Relaxed structures from a DFT study of the reaction WF6 → WF5* + F* (dissociative adsorption) on bare Ru(0001)

They can include metastable forms and reference structures, such as a clean host or a free molecule. Learned potentials proposed many of the starting structures, and made any amorphous part.

A slab (F6Ru64W), relaxed in r2SCAN+rVV10 with the first 32 atoms held:
71
Lattice="10.788 0 0 -5.394 9.3427 0 0 0 22.5" pbc="T T F"
Ru 0 1.557 6
Ru 2.697 1.557 6
Ru 5.394 1.557 6
Ru 8.091 1.557 6
Ru -1.348 3.893 6
Ru 1.349 3.893 6
Ru 4.046 3.893 6
Ru 6.743 3.893 6
Ru -2.697 6.229 6
Ru 0 6.229 6
Ru 2.697 6.229 6
Ru 5.394 6.229 6
Ru -4.045 8.564 6
Ru -1.348 8.564 6
Ru 1.349 8.564 6
Ru 4.046 8.564 6
Ru 1.349 0.779 8.126
Ru 4.045 0.779 8.126
Ru 6.743 0.779 8.126
Ru 9.44 0.779 8.126
Ru 0 3.114 8.126
Ru 2.697 3.114 8.126
Ru 5.394 3.114 8.126
Ru 8.091 3.114 8.126
Ru -1.348 5.45 8.126
Ru 1.349 5.45 8.126
Ru 4.046 5.45 8.126
Ru 6.743 5.45 8.126
Ru -2.697 7.786 8.126
Ru 0 7.786 8.126
Ru 2.697 7.786 8.126
Ru 5.394 7.786 8.126
Ru -0.001 1.563 10.246
Ru 5.382 1.565 10.25
Ru 8.087 1.564 10.246
Ru 2.671 6.229 10.233
Ru 5.415 6.23 10.233
Ru 4.043 8.566 10.24
Ru 2.704 1.564 10.251
Ru -1.351 3.896 10.262
Ru 1.356 3.898 10.283
Ru 4.042 3.905 10.263
Ru 6.73 3.898 10.282
Ru -2.697 6.223 10.275
Ru -0.006 6.224 10.275
Ru -4.049 8.573 10.258
Ru -1.351 8.556 10.268
Ru 1.345 8.573 10.258
Ru 4.042 0.706 12.293
Ru 1.348 0.775 12.286
Ru 6.736 0.775 12.287
Ru 9.435 0.785 12.293
Ru -0.032 3.1 12.299
Ru 8.115 3.1 12.299
Ru -1.351 5.444 12.308
Ru 4.041 5.625 12.298
Ru -2.704 7.795 12.299
Ru 0 7.795 12.299
Ru 2.659 7.824 12.277
Ru 5.426 7.822 12.277
Ru 2.652 3.064 12.362
Ru 5.433 3.066 12.363
Ru 1.338 5.436 12.36
Ru 6.747 5.437 12.359
F 4.044 6.299 14.328
W 4.046 4.282 14.387
F 2.116 4.97 14.442
F 5.972 4.969 14.445
F 2.841 2.725 14.508
F 5.248 2.723 14.508
F 4.042 4.495 16.253

A slab (F6Ru64W), relaxed in r2SCAN+rVV10 with the first 32 atoms held:
71
Lattice="10.788 0 0 -5.394 9.3427 0 0 0 22.5" pbc="T T F"
Ru 0 1.557 6
Ru 2.697 1.557 6
Ru 5.394 1.557 6
Ru 8.091 1.557 6
Ru -1.348 3.893 6
Ru 1.349 3.893 6
Ru 4.046 3.893 6
Ru 6.743 3.893 6
Ru -2.697 6.229 6
Ru 0 6.229 6
Ru 2.697 6.229 6
Ru 5.394 6.229 6
Ru -4.045 8.564 6
Ru -1.348 8.564 6
Ru 1.349 8.564 6
Ru 4.046 8.564 6
Ru 1.349 0.779 8.126
Ru 4.045 0.779 8.126
Ru 6.743 0.779 8.126
Ru 9.44 0.779 8.126
Ru 0 3.114 8.126
Ru 2.697 3.114 8.126
Ru 5.394 3.114 8.126
Ru 8.091 3.114 8.126
Ru -1.348 5.45 8.126
Ru 1.349 5.45 8.126
Ru 4.046 5.45 8.126
Ru 6.743 5.45 8.126
Ru -2.697 7.786 8.126
Ru 0 7.786 8.126
Ru 2.697 7.786 8.126
Ru 5.394 7.786 8.126
Ru 1.351 3.88 10.201
Ru -0.021 6.236 10.209
Ru 2.703 6.231 10.248
Ru -0.004 1.555 10.268
Ru 2.699 1.556 10.264
Ru 5.392 1.561 10.257
Ru 8.089 1.56 10.258
Ru -1.349 3.903 10.26
Ru 4.045 3.898 10.265
Ru 6.742 3.898 10.255
Ru -2.699 6.22 10.278
Ru 5.394 6.223 10.273
Ru -4.047 8.561 10.272
Ru -1.359 8.574 10.252
Ru 1.351 8.57 10.26
Ru 4.051 8.569 10.259
Ru 1.351 0.769 12.307
Ru 4.032 0.799 12.296
Ru 6.743 0.819 12.294
Ru 9.445 0.791 12.297
Ru 0.005 3.096 12.292
Ru 2.687 3.093 12.295
Ru 5.403 3.105 12.305
Ru 8.077 3.104 12.304
Ru 1.317 5.444 12.262
Ru 6.738 5.449 12.309
Ru -2.722 7.799 12.302
Ru -0.005 7.799 12.289
Ru 2.718 7.824 12.331
Ru 5.423 7.798 12.303
Ru -1.32 5.422 12.358
Ru 4.053 5.435 12.351
F 0.235 7.538 14.323
F -0.456 5.233 14.384
F 3.481 5.481 14.52
F 2.583 7.618 14.536
W 1.548 5.943 14.615
F 1.646 4.198 15.244
F 0.81 6.324 16.298

A slab (F6Ru64W), relaxed in r2SCAN+rVV10 with the first 32 atoms held:
71
Lattice="10.788 0 0 -5.394 9.3427 0 0 0 22.5" pbc="T T F"
Ru 0 1.557 6
Ru 2.697 1.557 6
Ru 5.394 1.557 6
Ru 8.091 1.557 6
Ru -1.348 3.893 6
Ru 1.349 3.893 6
Ru 4.046 3.893 6
Ru 6.743 3.893 6
Ru -2.697 6.229 6
Ru 0 6.229 6
Ru 2.697 6.229 6
Ru 5.394 6.229 6
Ru -4.045 8.564 6
Ru -1.348 8.564 6
Ru 1.349 8.564 6
Ru 4.046 8.564 6
Ru 1.349 0.779 8.126
Ru 4.045 0.779 8.126
Ru 6.743 0.779 8.126
Ru 9.44 0.779 8.126
Ru 0 3.114 8.126
Ru 2.697 3.114 8.126
Ru 5.394 3.114 8.126
Ru 8.091 3.114 8.126
Ru -1.348 5.45 8.126
Ru 1.349 5.45 8.126
Ru 4.046 5.45 8.126
Ru 6.743 5.45 8.126
Ru -2.697 7.786 8.126
Ru 0 7.786 8.126
Ru 2.697 7.786 8.126
Ru 5.394 7.786 8.126
Ru -1.347 3.873 10.209
Ru -2.704 6.237 10.248
Ru 0.008 6.241 10.201
Ru 8.086 1.548 10.252
Ru 0.007 1.564 10.279
Ru 2.691 1.557 10.254
Ru 5.389 1.558 10.257
Ru 1.338 3.89 10.26
Ru 4.042 3.894 10.257
Ru 6.733 3.896 10.26
Ru 2.7 6.23 10.268
Ru 5.385 6.234 10.259
Ru -4.044 8.571 10.273
Ru -1.354 8.565 10.265
Ru 1.345 8.57 10.264
Ru 4.047 8.568 10.271
Ru 1.348 0.782 12.309
Ru 4.047 0.796 12.305
Ru 6.728 0.763 12.296
Ru 9.438 0.755 12.301
Ru 2.709 3.113 12.304
Ru 5.356 3.1 12.294
Ru 8.078 3.108 12.288
Ru -1.333 5.432 12.26
Ru 1.361 5.468 12.291
Ru 4.027 5.455 12.298
Ru 6.697 5.454 12.331
Ru 0.02 7.792 12.295
Ru 2.701 7.798 12.307
Ru 5.365 7.809 12.304
Ru 0.006 3.158 12.358
Ru -2.69 7.805 12.351
F 8.186 3.448 14.323
F -0.26 4.011 14.383
F 6.943 5.439 14.538
F -2.449 7.29 14.517
W -1.88 5.385 14.616
F -0.421 6.347 15.246
F -1.839 4.555 16.298

A slab (F6Ru64W), relaxed in r2SCAN+rVV10 with the first 32 atoms held:
71
Lattice="10.788 0 0 -5.394 9.3427 0 0 0 22.5" pbc="T T F"
Ru 0 1.557 6
Ru 2.697 1.557 6
Ru 5.394 1.557 6
Ru 8.091 1.557 6
Ru -1.348 3.893 6
Ru 1.348 3.893 6
Ru 4.045 3.893 6
Ru 6.743 3.893 6
Ru -2.697 6.228 6
Ru 0 6.228 6
Ru 2.697 6.228 6
Ru 5.394 6.228 6
Ru -4.045 8.564 6
Ru -1.348 8.564 6
Ru 1.348 8.564 6
Ru 4.045 8.564 6
Ru 1.348 0.779 8.126
Ru 4.045 0.779 8.126
Ru 6.743 0.779 8.126
Ru 9.44 0.779 8.126
Ru 0 3.114 8.126
Ru 2.697 3.114 8.126
Ru 5.394 3.114 8.126
Ru 8.091 3.114 8.126
Ru -1.348 5.45 8.126
Ru 1.348 5.45 8.126
Ru 4.045 5.45 8.126
Ru 6.743 5.45 8.126
Ru -2.697 7.786 8.126
Ru 0 7.786 8.126
Ru 2.697 7.786 8.126
Ru 5.394 7.786 8.126
Ru 5.392 1.558 10.248
Ru 4.043 3.894 10.248
Ru 6.741 3.894 10.248
Ru -0.003 1.562 10.255
Ru 2.697 1.56 10.258
Ru 8.086 1.56 10.258
Ru -1.351 3.895 10.255
Ru 1.346 3.895 10.256
Ru -2.698 6.23 10.255
Ru -0.003 6.23 10.275
Ru 2.694 6.23 10.255
Ru 5.392 6.227 10.258
Ru -4.045 8.564 10.255
Ru -1.351 8.565 10.256
Ru 1.346 8.565 10.255
Ru 4.04 8.564 10.255
Ru 1.348 0.783 12.302
Ru 4.032 0.796 12.297
Ru 6.749 0.797 12.297
Ru 9.433 0.782 12.302
Ru -0.002 3.084 12.293
Ru 2.702 3.099 12.297
Ru 5.391 3.116 12.306
Ru 8.079 3.099 12.297
Ru -1.373 5.44 12.323
Ru 1.366 5.439 12.323
Ru 4.062 5.453 12.297
Ru 6.72 5.453 12.297
Ru -2.728 7.804 12.293
Ru -0.004 7.813 12.323
Ru 2.722 7.804 12.293
Ru 5.39 7.784 12.302
F -1.298 5.481 14.608
F 1.288 5.489 14.616
F 0.004 7.716 14.615
W -0.009 6.225 15.813
F -0.004 4.666 16.79
F -1.355 7.011 16.793
F 1.321 6.992 16.833

A slab (F6Ru64W, net moment 0.9 μB), relaxed in r2SCAN+rVV10 with the first 32 atoms held:
71
Lattice="10.788 0 0 -5.394 9.3427 0 0 0 22.5" pbc="T T F"
Ru 0 1.557 6
Ru 2.697 1.557 6
Ru 5.394 1.557 6
Ru 8.091 1.557 6
Ru -1.348 3.893 6
Ru 1.348 3.893 6
Ru 4.045 3.893 6
Ru 6.743 3.893 6
Ru -2.697 6.228 6
Ru 0 6.228 6
Ru 2.697 6.228 6
Ru 5.394 6.228 6
Ru -4.045 8.564 6
Ru -1.348 8.564 6
Ru 1.348 8.564 6
Ru 4.045 8.564 6
Ru 1.348 0.779 8.126
Ru 4.045 0.779 8.126
Ru 6.743 0.779 8.126
Ru 9.44 0.779 8.126
Ru 0 3.114 8.126
Ru 2.697 3.114 8.126
Ru 5.394 3.114 8.126
Ru 8.091 3.114 8.126
Ru -1.348 5.45 8.126
Ru 1.348 5.45 8.126
Ru 4.045 5.45 8.126
Ru 6.743 5.45 8.126
Ru -2.697 7.786 8.126
Ru 0 7.786 8.126
Ru 2.697 7.786 8.126
Ru 5.394 7.786 8.126
Ru 5.392 1.558 10.249
Ru 4.044 3.894 10.249
Ru 6.741 3.894 10.248
Ru -0.003 1.561 10.257
Ru 2.697 1.56 10.26
Ru 8.085 1.56 10.259
Ru -1.351 3.894 10.255
Ru 1.347 3.895 10.257
Ru -2.7 6.23 10.255
Ru -0.004 6.229 10.271
Ru 2.695 6.229 10.255
Ru 5.392 6.227 10.259
Ru -4.045 8.564 10.257
Ru -1.351 8.566 10.257
Ru 1.346 8.566 10.255
Ru 4.041 8.565 10.257
Ru 1.348 0.783 12.303
Ru 4.031 0.798 12.297
Ru 6.75 0.798 12.297
Ru 9.433 0.783 12.302
Ru -0.002 3.079 12.292
Ru 2.703 3.098 12.297
Ru 5.392 3.116 12.307
Ru 8.079 3.096 12.296
Ru -1.372 5.44 12.319
Ru 1.365 5.441 12.319
Ru 4.063 5.453 12.297
Ru 6.717 5.454 12.296
Ru -2.732 7.807 12.292
Ru -0.003 7.812 12.319
Ru 2.727 7.806 12.291
Ru 5.39 7.784 12.302
F -1.338 5.46 14.523
F 1.283 5.517 14.54
F 0.019 7.7 14.538
W -0.04 6.21 15.791
F 0.085 4.577 16.621
F -1.396 7.131 16.618
F 1.191 6.925 16.988

A slab (F6Ru64W), relaxed in r2SCAN+rVV10 with the first 32 atoms held:
71
Lattice="10.788 0 0 -5.394 9.3427 0 0 0 22.5" pbc="T T F"
Ru 0 1.557 6
Ru 2.697 1.557 6
Ru 5.394 1.557 6
Ru 8.091 1.557 6
Ru -1.348 3.893 6
Ru 1.349 3.893 6
Ru 4.046 3.893 6
Ru 6.743 3.893 6
Ru -2.697 6.229 6
Ru 0 6.229 6
Ru 2.697 6.229 6
Ru 5.394 6.229 6
Ru -4.045 8.564 6
Ru -1.348 8.564 6
Ru 1.349 8.564 6
Ru 4.046 8.564 6
Ru 1.349 0.779 8.126
Ru 4.045 0.779 8.126
Ru 6.743 0.779 8.126
Ru 9.44 0.779 8.126
Ru 0 3.114 8.126
Ru 2.697 3.114 8.126
Ru 5.394 3.114 8.126
Ru 8.091 3.114 8.126
Ru -1.348 5.45 8.126
Ru 1.349 5.45 8.126
Ru 4.046 5.45 8.126
Ru 6.743 5.45 8.126
Ru -2.697 7.786 8.126
Ru 0 7.786 8.126
Ru 2.697 7.786 8.126
Ru 5.394 7.786 8.126
Ru 2.704 1.548 10.247
Ru -0.015 1.556 10.244
Ru 8.086 1.556 10.242
Ru 1.349 3.889 10.205
Ru 6.733 3.894 10.25
Ru 4.052 8.568 10.213
Ru 5.389 1.565 10.255
Ru -1.352 3.901 10.259
Ru 4.039 3.908 10.287
Ru -2.701 6.229 10.259
Ru 0.008 6.235 10.274
Ru 2.681 6.236 10.291
Ru 5.374 6.232 10.27
Ru -4.046 8.558 10.271
Ru -1.351 8.564 10.268
Ru 1.345 8.552 10.27
Ru 1.339 0.8 12.298
Ru 4.07 0.78 12.29
Ru 6.727 0.82 12.29
Ru 9.418 0.782 12.273
Ru 0.005 3.092 12.276
Ru 2.68 3.064 12.286
Ru 5.403 3.117 12.3
Ru 8.069 3.121 12.293
Ru -1.401 5.452 12.295
Ru 6.736 5.454 12.299
Ru -2.713 7.77 12.297
Ru 5.422 7.794 12.29
Ru 1.262 5.399 12.403
Ru 4.07 5.45 12.365
Ru -0.024 7.803 12.358
Ru 2.715 7.89 12.403
F 1.379 2.287 13.919
W 2.095 6.589 14.441
F 1.067 4.94 14.55
F 3.745 5.609 14.633
F 0.412 7.568 14.585
F 3.046 8.285 14.586
F 2.024 6.62 16.33

A slab (F6Ru64W), relaxed in r2SCAN+rVV10 with the first 32 atoms held:
71
Lattice="10.788 0 0 -5.394 9.3427 0 0 0 22.5" pbc="T T F"
Ru 0 1.557 6
Ru 2.697 1.557 6
Ru 5.394 1.557 6
Ru 8.091 1.557 6
Ru -1.348 3.893 6
Ru 1.349 3.893 6
Ru 4.046 3.893 6
Ru 6.743 3.893 6
Ru -2.697 6.229 6
Ru 0 6.229 6
Ru 2.697 6.229 6
Ru 5.394 6.229 6
Ru -4.045 8.564 6
Ru -1.348 8.564 6
Ru 1.349 8.564 6
Ru 4.046 8.564 6
Ru 1.349 0.779 8.126
Ru 4.045 0.779 8.126
Ru 6.743 0.779 8.126
Ru 9.44 0.779 8.126
Ru 0 3.114 8.126
Ru 2.697 3.114 8.126
Ru 5.394 3.114 8.126
Ru 8.091 3.114 8.126
Ru -1.348 5.45 8.126
Ru 1.349 5.45 8.126
Ru 4.046 5.45 8.126
Ru 6.743 5.45 8.126
Ru -2.697 7.786 8.126
Ru 0 7.786 8.126
Ru 2.697 7.786 8.126
Ru 5.394 7.786 8.126
Ru 2.698 1.564 10.247
Ru 4.036 3.891 10.242
Ru 6.742 3.894 10.246
Ru -2.706 6.231 10.229
Ru 2.698 6.237 10.211
Ru -4.055 8.567 10.245
Ru -0.005 1.564 10.291
Ru 5.393 1.553 10.261
Ru 8.083 1.554 10.261
Ru -1.34 3.901 10.277
Ru 1.336 3.901 10.276
Ru -0.003 6.217 10.29
Ru 5.393 6.223 10.255
Ru -1.34 8.551 10.255
Ru 1.34 8.555 10.265
Ru 4.043 8.572 10.26
Ru 1.365 0.763 12.297
Ru 4.029 0.77 12.3
Ru 6.746 0.78 12.297
Ru 9.409 0.774 12.301
Ru 2.727 3.117 12.288
Ru 5.392 3.116 12.292
Ru 8.058 3.081 12.294
Ru 6.713 5.447 12.28
Ru 4.053 5.454 12.279
Ru -2.734 7.824 12.284
Ru 2.732 7.807 12.286
Ru 5.36 7.765 12.289
Ru -0.014 3.106 12.362
Ru -1.461 5.411 12.399
Ru 1.449 5.42 12.402
Ru 0.014 7.801 12.356
F -2.676 9.278 13.931
W -0.007 5.543 14.433
F 0.005 3.606 14.617
F -1.954 5.496 14.558
F 1.935 5.537 14.585
F -0.039 7.478 14.579
F -0.01 5.534 16.323

A slab (F6Ru64W), relaxed in r2SCAN+rVV10 with the first 32 atoms held:
71
Lattice="10.788 0 0 -5.394 9.3427 0 0 0 22.5" pbc="T T F"
Ru 0 1.557 6
Ru 2.697 1.557 6
Ru 5.394 1.557 6
Ru 8.091 1.557 6
Ru -1.348 3.893 6
Ru 1.349 3.893 6
Ru 4.046 3.893 6
Ru 6.743 3.893 6
Ru -2.697 6.229 6
Ru 0 6.229 6
Ru 2.697 6.229 6
Ru 5.394 6.229 6
Ru -4.045 8.564 6
Ru -1.348 8.564 6
Ru 1.349 8.564 6
Ru 4.046 8.564 6
Ru 1.349 0.779 8.126
Ru 4.045 0.779 8.126
Ru 6.743 0.779 8.126
Ru 9.44 0.779 8.126
Ru 0 3.114 8.126
Ru 2.697 3.114 8.126
Ru 5.394 3.114 8.126
Ru 8.091 3.114 8.126
Ru -1.348 5.45 8.126
Ru 1.349 5.45 8.126
Ru 4.046 5.45 8.126
Ru 6.743 5.45 8.126
Ru -2.697 7.786 8.126
Ru 0 7.786 8.126
Ru 2.697 7.786 8.126
Ru 5.394 7.786 8.126
Ru -1.345 3.878 10.212
Ru -2.711 6.241 10.212
Ru 0.003 6.237 10.236
Ru 2.697 6.231 10.241
Ru 5.396 6.223 10.249
Ru 0.007 1.557 10.276
Ru 2.691 1.561 10.265
Ru 5.393 1.558 10.257
Ru 8.085 1.558 10.259
Ru 1.341 3.891 10.271
Ru 4.04 3.891 10.267
Ru 6.746 3.9 10.256
Ru -4.041 8.574 10.294
Ru -1.355 8.558 10.275
Ru 1.347 8.572 10.273
Ru 4.044 8.576 10.258
Ru 1.361 0.798 12.31
Ru 4.039 0.808 12.303
Ru 6.742 0.8 12.296
Ru 9.429 0.807 12.296
Ru 2.713 3.091 12.303
Ru 5.391 3.105 12.302
Ru 8.072 3.11 12.293
Ru -1.405 5.42 12.311
Ru 1.384 5.442 12.31
Ru 6.751 5.421 12.288
Ru 4.05 5.471 12.294
Ru 0.013 7.839 12.325
Ru 2.743 7.801 12.294
Ru 5.368 7.781 12.301
Ru -0.021 3.109 12.354
Ru -2.694 7.776 12.351
F 4.009 7.004 13.938
F -0.379 3.788 14.519
F 1.179 5.559 14.48
W -0.788 5.769 14.5
F -2.322 7.114 14.493
F -0.007 7.576 14.518
F -1.935 5.12 15.795

A slab (F6Ru64W), relaxed in r2SCAN+rVV10 with the first 32 atoms held:
71
Lattice="10.788 0 0 -5.394 9.3427 0 0 0 22.5" pbc="T T F"
Ru 0 1.557 6
Ru 2.697 1.557 6
Ru 5.394 1.557 6
Ru 8.091 1.557 6
Ru -1.348 3.893 6
Ru 1.348 3.893 6
Ru 4.045 3.893 6
Ru 6.743 3.893 6
Ru -2.697 6.228 6
Ru 0 6.228 6
Ru 2.697 6.228 6
Ru 5.394 6.228 6
Ru -4.045 8.564 6
Ru -1.348 8.564 6
Ru 1.348 8.564 6
Ru 4.045 8.564 6
Ru 1.348 0.779 8.126
Ru 4.045 0.779 8.126
Ru 6.743 0.779 8.126
Ru 9.44 0.779 8.126
Ru 0 3.114 8.126
Ru 2.697 3.114 8.126
Ru 5.394 3.114 8.126
Ru 8.091 3.114 8.126
Ru -1.348 5.45 8.126
Ru 1.348 5.45 8.126
Ru 4.045 5.45 8.126
Ru 6.743 5.45 8.126
Ru -2.697 7.786 8.126
Ru 0 7.786 8.126
Ru 2.697 7.786 8.126
Ru 5.394 7.786 8.126
Ru 5.39 1.565 10.244
Ru -1.35 3.882 10.236
Ru -2.71 6.24 10.233
Ru 0.013 6.235 10.214
Ru 5.384 6.234 10.25
Ru -1.363 8.555 10.249
Ru 1.354 8.568 10.248
Ru 0.006 1.563 10.281
Ru 2.688 1.557 10.269
Ru 8.091 1.552 10.27
Ru 1.339 3.89 10.265
Ru 4.042 3.89 10.252
Ru 6.738 3.892 10.267
Ru 2.7 6.23 10.262
Ru -4.04 8.572 10.274
Ru 4.047 8.57 10.269
Ru 1.339 0.783 12.309
Ru 4.06 0.779 12.303
Ru 6.718 0.765 12.297
Ru 9.452 0.754 12.3
Ru 2.701 3.124 12.301
Ru 5.35 3.128 12.288
Ru 8.066 3.076 12.318
Ru -1.319 5.47 12.309
Ru 1.368 5.462 12.287
Ru 4.029 5.453 12.292
Ru 6.681 5.451 12.315
Ru 0.021 7.804 12.288
Ru 2.731 7.773 12.3
Ru 5.37 7.802 12.3
Ru 0.009 3.126 12.363
Ru -2.702 7.778 12.355
F 0.012 9.329 13.925
F 8.12 3.345 14.512
F -0.361 3.815 14.513
W -1.886 5.153 14.51
F 6.949 5.374 14.518
F -2.293 7.152 14.476
F -0.728 5.844 15.773
